Relaxed crystal structures

KNa2AuO2 (Pnnm), relaxed in r2SCAN+rVV10:
{"group": "Pnnm", "cell": {"a": 5.449, "b": 9.857, "c": 3.902}, "sites": [["K", "2a", 0, 0, 0], ["Na", "4g", 0.4025, 0.2329, 0], ["Au", "2c", 0, 0.5, 0], ["O", "4g", 0.2522, 0.6485, 0]]}

Ag3AuO2 (R-3m), relaxed in r2SCAN+rVV10:
{"group": "R-3m", "cell": {"a": 7.056, "c": 7.249}, "sites": [["Au", "3a", 0, 0, 0], ["Ag", "9e", 0.5, 0, 0], ["O", "6c", 0, 0, 0.2757]]}

Ag3AuO2 (R-3m), relaxed in r2SCAN+rVV10:
{"group": "R-3m", "cell": {"a": 7.282, "c": 11.553}, "sites": [["Au", "3a", 0, 0, 0], ["Ag", "9d", 0.5, 0, 0.5], ["O", "6c", 0, 0, 0.1762]]}

Ag3AuO2 (C2/m), relaxed in r2SCAN+rVV10:
{"group": "C2/m", "cell": {"a": 6.304, "b": 7.6, "c": 4.318, "beta": 96.2}, "sites": [["Au", "2a", 0, 0, 0], ["Ag", "2b", 0, 0.5, 0], ["Ag", "4f", 0.25, 0.25, 0.5], ["O", "4i", 0.2649, 0, 0.3004]]}

Cs3AuO2 (P42/mnm), relaxed in r2SCAN+rVV10:
{"group": "P4_2/mnm", "cell": {"a": 6.692, "c": 7.519}, "sites": [["Au", "2a", 0, 0, 0], ["Cs", "2b", 0, 0, 0.5], ["Cs", "4d", 0, 0.5, 0.25], ["O", "4f", 0.2111, 0.2111, 0]]}

CsAuO (Pnma), relaxed in r2SCAN+rVV10:
{"group": "Pnma", "cell": {"a": 10.042, "b": 5.777, "c": 5.887}, "sites": [["Cs", "4c", 0.1598, 0.25, 0.4856], ["Au", "4a", 0, 0, 0], ["O", "4c", 0.4275, 0.25, 0.7067]]}

RbAuO (Pnma), relaxed in r2SCAN+rVV10:
{"group": "Pnma", "cell": {"a": 9.523, "b": 5.759, "c": 5.628}, "sites": [["Rb", "4c", 0.1584, 0.25, 0.4857], ["Au", "4a", 0, 0, 0], ["O", "4c", 0.4224, 0.25, 0.716]]}
